Relaxed structures from a DFT study of Ni(cyclo[CCHCHCHCH])(CH2CHCH2) adsorbed on Ni(111)

They can include metastable forms and reference structures, such as a clean host or a free molecule. Learned potentials proposed many of the starting structures, and made any amorphous part.

A slab (C8H9Ni65, net moment 38.2 μB), relaxed in rev-vdW-DF2 with the first 32 atoms held:
82
Lattice="9.8909 0 0 -4.9455 8.5658 0 0 0 25" pbc="T T F"
Ni 0 0 6
Ni 2.473 0 6
Ni 4.946 0 6
Ni 7.418 0 6
Ni -1.236 2.141 6
Ni 1.236 2.141 6
Ni 3.709 2.141 6
Ni 6.182 2.141 6
Ni -2.473 4.283 6
Ni 0 4.283 6
Ni 2.473 4.283 6
Ni 4.946 4.283 6
Ni -3.709 6.424 6
Ni -1.236 6.424 6
Ni 1.236 6.424 6
Ni 3.709 6.424 6
Ni 0 1.428 8.019
Ni 2.473 1.428 8.019
Ni 4.946 1.428 8.019
Ni 7.418 1.428 8.019
Ni -1.236 3.569 8.019
Ni 1.236 3.569 8.019
Ni 3.709 3.569 8.019
Ni 6.182 3.569 8.019
Ni -2.473 5.71 8.019
Ni 0 5.71 8.019
Ni 2.473 5.71 8.019
Ni 4.946 5.71 8.019
Ni -3.709 7.852 8.019
Ni -1.236 7.852 8.019
Ni 1.236 7.852 8.019
Ni 3.709 7.852 8.019
Ni 3.688 0.704 10.037
Ni 6.18 0.719 9.995
Ni 8.691 0.7 10.046
Ni 7.426 2.85 10.016
Ni 0.005 2.872 10.042
Ni 2.466 2.863 10.033
Ni 4.944 2.85 10.013
Ni -1.214 4.989 10.05
Ni 3.702 4.975 10.01
Ni 6.191 5.01 10.037
Ni 0.02 7.132 10.034
Ni 2.469 7.133 10.022
Ni 4.967 7.143 10.035
Ni 1.228 0.704 10.062
Ni 1.235 5.001 10.069
Ni -2.447 7.13 10.052
Ni 3.762 6.353 11.926
Ni 4.946 0.049 11.992
Ni 7.395 0.092 11.963
Ni 1.232 2.135 11.998
Ni 3.718 2.144 12.011
Ni 8.644 2.133 12.011
Ni 6.174 2.159 12.019
Ni 4.965 4.256 12.002
Ni 7.412 4.261 12.009
Ni -1.164 6.413 12.029
Ni 2.475 0.009 12.085
Ni 2.496 4.268 12.123
Ni -3.666 6.395 12.074
Ni 1.289 6.511 12.146
Ni -0.02 4.231 12.191
Ni 4.892 8.518 12.259
C -3.626 7.812 13.71
Ni 3.074 7.397 13.839
C 1.771 6.088 14.046
C 0.319 6.259 14.042
H -3.422 6.737 13.976
H -2.697 8.41 13.958
C 0.727 3.952 14.127
C 2.02 4.631 14.053
C -0.316 4.941 14.12
H -0.176 7.171 14.385
C 5.084 8.309 14.44
H 0.599 2.94 14.514
H 2.917 4.201 14.514
H -1.319 4.77 14.514
H 0.104 0.819 14.637
C 4.304 7.471 15.313
H 4.666 6.454 15.512
H 3.809 7.952 16.164

A slab (C8H9Ni65, net moment 38.3 μB), relaxed in rev-vdW-DF2 with the first 32 atoms held:
82
Lattice="9.8909 0 0 -4.9455 8.5658 0 0 0 25" pbc="T T F"
Ni 0 0 6
Ni 2.473 0 6
Ni 4.946 0 6
Ni 7.418 0 6
Ni -1.236 2.141 6
Ni 1.236 2.141 6
Ni 3.709 2.141 6
Ni 6.182 2.141 6
Ni -2.473 4.283 6
Ni 0 4.283 6
Ni 2.473 4.283 6
Ni 4.946 4.283 6
Ni -3.709 6.424 6
Ni -1.236 6.424 6
Ni 1.236 6.424 6
Ni 3.709 6.424 6
Ni 0 1.428 8.019
Ni 2.473 1.428 8.019
Ni 4.946 1.428 8.019
Ni 7.418 1.428 8.019
Ni -1.236 3.569 8.019
Ni 1.236 3.569 8.019
Ni 3.709 3.569 8.019
Ni 6.182 3.569 8.019
Ni -2.473 5.71 8.019
Ni 0 5.71 8.019
Ni 2.473 5.71 8.019
Ni 4.946 5.71 8.019
Ni -3.709 7.852 8.019
Ni -1.236 7.852 8.019
Ni 1.236 7.852 8.019
Ni 3.709 7.852 8.019
Ni 1.241 0.717 10.029
Ni 3.708 0.717 10.049
Ni 6.188 0.708 10.019
Ni 8.667 0.708 10.029
Ni 2.492 2.845 10.049
Ni 4.948 2.849 10.024
Ni 0.013 2.855 10.02
Ni 7.428 2.861 10.013
Ni -1.228 5.006 10.024
Ni 3.699 4.978 10.048
Ni 6.184 5.004 10.033
Ni 0.003 7.133 10.034
Ni 2.478 7.128 10.03
Ni 4.951 7.129 10.035
Ni 1.26 4.978 10.051
Ni -2.475 7.148 10.056
Ni 6.244 2.137 11.996
Ni 8.642 2.14 12.006
Ni 1.185 2.154 12.038
Ni -2.459 4.286 12.019
Ni -0.023 4.3 12.007
Ni 4.984 4.289 11.996
Ni -1.237 6.428 12.047
Ni 1.242 6.415 12.03
Ni 3.699 6.41 12.025
Ni 0.042 8.54 12.017
Ni 4.911 8.541 12.04
Ni 2.481 8.552 12.027
Ni 2.46 0.015 12.075
Ni 3.822 2.146 12.113
Ni 6.177 6.416 12.089
Ni 2.461 4.253 12.189
C 2.178 1.007 13.859
C 3.608 1.346 13.98
C 1.465 2.295 13.983
C 3.76 2.774 14.089
C 2.437 3.393 14.074
Ni -3.625 7.899 14.066
H 4.37 0.626 14.293
H 0.469 2.373 14.43
H 4.656 3.269 14.466
H 4.583 5.591 14.462
H 2.223 4.312 14.632
C 5.442 6.128 14.869
H 6.351 5.533 15.007
C 5.213 7.289 15.635
H 4.199 7.702 15.679
C -3.587 8.08 16.066
H -2.625 7.61 16.303
H 1.178 0.479 16.54

A slab (C8H9Ni65, net moment 38.2 μB), relaxed in rev-vdW-DF2 with the first 32 atoms held:
82
Lattice="9.8909 0 0 -4.9455 8.5658 0 0 0 25" pbc="T T F"
Ni 0 0 6
Ni 2.473 0 6
Ni 4.946 0 6
Ni 7.418 0 6
Ni -1.236 2.141 6
Ni 1.236 2.141 6
Ni 3.709 2.141 6
Ni 6.182 2.141 6
Ni -2.473 4.283 6
Ni 0 4.283 6
Ni 2.473 4.283 6
Ni 4.946 4.283 6
Ni -3.709 6.424 6
Ni -1.236 6.424 6
Ni 1.236 6.424 6
Ni 3.709 6.424 6
Ni 0 1.428 8.019
Ni 2.473 1.428 8.019
Ni 4.946 1.428 8.019
Ni 7.418 1.428 8.019
Ni -1.236 3.569 8.019
Ni 1.236 3.569 8.019
Ni 3.709 3.569 8.019
Ni 6.182 3.569 8.019
Ni -2.473 5.71 8.019
Ni 0 5.71 8.019
Ni 2.473 5.71 8.019
Ni 4.946 5.71 8.019
Ni -3.709 7.852 8.019
Ni -1.236 7.852 8.019
Ni 1.236 7.852 8.019
Ni 3.709 7.852 8.019
Ni 1.253 0.713 10.05
Ni 6.162 0.698 10.046
Ni 8.655 0.706 10.033
Ni 0.018 2.849 10.034
Ni 2.482 2.846 10.015
Ni 4.949 2.842 10.014
Ni 7.431 2.845 10.023
Ni -1.233 5.006 10.009
Ni 1.235 5.013 10.04
Ni 3.714 4.992 10.012
Ni 6.193 4.99 10.011
Ni -2.458 7.145 10.037
Ni 4.948 7.137 10.021
Ni 3.706 0.695 10.055
Ni 0.02 7.145 10.103
Ni 2.457 7.124 10.055
Ni -1.228 2.134 12.037
Ni 6.222 2.15 12.002
Ni 3.761 2.18 12.033
Ni -2.465 4.271 12.019
Ni -0.027 4.284 12.004
Ni 2.507 4.312 11.98
Ni 4.977 4.293 11.995
Ni -1.226 6.38 12.023
Ni 3.724 6.418 12.016
Ni 6.173 6.379 12.001
Ni 4.92 8.546 12.014
Ni 2.466 8.56 12.014
Ni 1.262 2.154 12.071
Ni -2.507 8.475 12.139
Ni 4.933 0.032 12.204
Ni 1.271 6.386 12.324
C 2.22 1.998 13.868
Ni 1.263 3.644 13.89
C 1.812 0.586 13.994
C 3.69 1.989 13.989
C 4.169 0.609 14.086
C -1.959 8.321 14.118
H 0.81 0.276 14.302
C 1.664 6.419 14.312
H 4.25 2.823 14.42
H 2.754 6.442 14.455
H -1.96 7.305 14.517
H 1.221 7.408 14.479
H 5.074 0.373 14.656
C 1.003 5.347 15.042
H -0.079 5.449 15.19
C 1.671 4.299 15.712
H 2.758 4.337 15.837
H 1.13 3.702 16.451

A slab (C8H9Ni65, net moment 38.5 μB), relaxed in rev-vdW-DF2 with the first 32 atoms held:
82
Lattice="9.8909 0 0 -4.9455 8.5658 0 0 0 25" pbc="T T F"
Ni 0 0 6
Ni 2.473 0 6
Ni 4.946 0 6
Ni 7.418 0 6
Ni -1.236 2.141 6
Ni 1.236 2.141 6
Ni 3.709 2.141 6
Ni 6.182 2.141 6
Ni -2.473 4.283 6
Ni 0 4.283 6
Ni 2.473 4.283 6
Ni 4.946 4.283 6
Ni -3.709 6.424 6
Ni -1.236 6.424 6
Ni 1.236 6.424 6
Ni 3.709 6.424 6
Ni 0 1.428 8.019
Ni 2.473 1.428 8.019
Ni 4.946 1.428 8.019
Ni 7.418 1.428 8.019
Ni -1.236 3.569 8.019
Ni 1.236 3.569 8.019
Ni 3.709 3.569 8.019
Ni 6.182 3.569 8.019
Ni -2.473 5.71 8.019
Ni 0 5.71 8.019
Ni 2.473 5.71 8.019
Ni 4.946 5.71 8.019
Ni -3.709 7.852 8.019
Ni -1.236 7.852 8.019
Ni 1.236 7.852 8.019
Ni 3.709 7.852 8.019
Ni 1.242 0.725 10.036
Ni 3.714 0.706 10.023
Ni 6.189 0.701 10.03
Ni 8.661 0.706 10.027
Ni 4.955 2.845 10.025
Ni 7.422 2.846 10.03
Ni 0.009 2.869 10.05
Ni 2.475 2.869 10.045
Ni -1.211 4.984 10.049
Ni 3.698 4.982 10.044
Ni 6.189 4.994 10.019
Ni -2.464 7.13 10.026
Ni 0.006 7.131 10.025
Ni 2.478 7.128 10.025
Ni 4.947 7.13 10.028
Ni 1.242 4.994 10.061
Ni 4.933 0.013 12.039
Ni 7.449 0.008 12.04
Ni 1.244 2.112 12.038
Ni 3.727 2.113 11.999
Ni 8.651 2.113 12.01
Ni 4.985 4.266 12.005
Ni 7.399 4.268 12.01
Ni -3.701 6.417 12.027
Ni -1.261 6.428 12.017
Ni 3.749 6.424 12.015
Ni 1.237 6.462 12.05
Ni -4.933 8.553 12.027
Ni -2.472 8.553 12.023
Ni 6.192 2.118 12.053
Ni -0.036 4.249 12.17
Ni 2.532 4.248 12.16
C 1.264 5.97 13.924
C 0.092 5.082 14.039
C 2.441 5.089 14.025
Ni 1.232 7.854 14.049
C 0.537 3.714 14.113
C 2.005 3.718 14.107
H 6.206 2.205 14.413
H -0.887 5.428 14.38
H 3.42 5.443 14.362
H -0.046 2.891 14.529
H 2.596 2.9 14.522
C 5.829 1.258 14.814
H 4.743 1.196 14.927
C 6.678 0.446 15.586
H 7.746 0.687 15.63
C 1.286 7.748 16.051
H 0.231 7.597 16.303
H 1.987 7.075 16.546

A slab (C8H9Ni65, net moment 38.4 μB), relaxed in rev-vdW-DF2 with the first 32 atoms held:
82
Lattice="9.8909 0 0 -4.9455 8.5658 0 0 0 25" pbc="T T F"
Ni 0 0 6
Ni 2.473 0 6
Ni 4.946 0 6
Ni 7.418 0 6
Ni -1.236 2.141 6
Ni 1.236 2.141 6
Ni 3.709 2.141 6
Ni 6.182 2.141 6
Ni -2.473 4.283 6
Ni 0 4.283 6
Ni 2.473 4.283 6
Ni 4.946 4.283 6
Ni -3.709 6.424 6
Ni -1.236 6.424 6
Ni 1.236 6.424 6
Ni 3.709 6.424 6
Ni 0 1.428 8.019
Ni 2.473 1.428 8.019
Ni 4.946 1.428 8.019
Ni 7.418 1.428 8.019
Ni -1.236 3.569 8.019
Ni 1.236 3.569 8.019
Ni 3.709 3.569 8.019
Ni 6.182 3.569 8.019
Ni -2.473 5.71 8.019
Ni 0 5.71 8.019
Ni 2.473 5.71 8.019
Ni 4.946 5.71 8.019
Ni -3.709 7.852 8.019
Ni -1.236 7.852 8.019
Ni 1.236 7.852 8.019
Ni 3.709 7.852 8.019
Ni 3.7 0.697 10.026
Ni 6.187 0.734 10.029
Ni 8.669 0.711 10.03
Ni 0.017 2.842 10.039
Ni 2.463 2.84 10.03
Ni 4.949 2.85 10.036
Ni -1.246 4.979 10.044
Ni 1.244 4.988 10.02
Ni 3.736 4.978 10.045
Ni -2.469 7.14 10.023
Ni 0.009 7.131 10.008
Ni 2.48 7.134 10.012
Ni 4.95 7.146 10.03
Ni 1.239 0.706 10.056
Ni 7.43 2.866 10.064
Ni 6.185 4.973 10.067
Ni -1.222 2.131 12.007
Ni 3.707 2.106 11.971
Ni 0.027 4.283 12.017
Ni 2.467 4.285 12.009
Ni -1.165 6.423 11.992
Ni 1.255 6.417 12.02
Ni 3.685 6.408 11.995
Ni 6.148 6.425 11.968
Ni 0.036 8.545 11.997
Ni 2.452 8.551 11.998
Ni 6.192 2.127 12.072
Ni 1.256 2.151 12.148
Ni -2.43 8.529 12.127
Ni 4.894 8.556 12.127
Ni -2.429 4.3 12.22
Ni 4.907 4.253 12.175
Ni -2.475 6.147 13.893
H 6.125 2.281 14.034
C 6.056 3.396 13.959
C -3.149 7.903 14.019
C -4.613 8.145 14.05
C 2.402 0.658 14.069
C 0.081 0.997 14.082
C 1.36 1.696 14.102
C 4.746 3.964 14.123
C 7.285 4.143 14.256
H 3.421 0.84 14.42
H 9.04 1.443 14.437
H 3.932 3.281 14.391
H 4.56 7.405 14.412
H 1.482 2.644 14.635
H -1.753 3.522 14.56
H 4.679 4.944 14.613
H -2.79 4.899 15.11
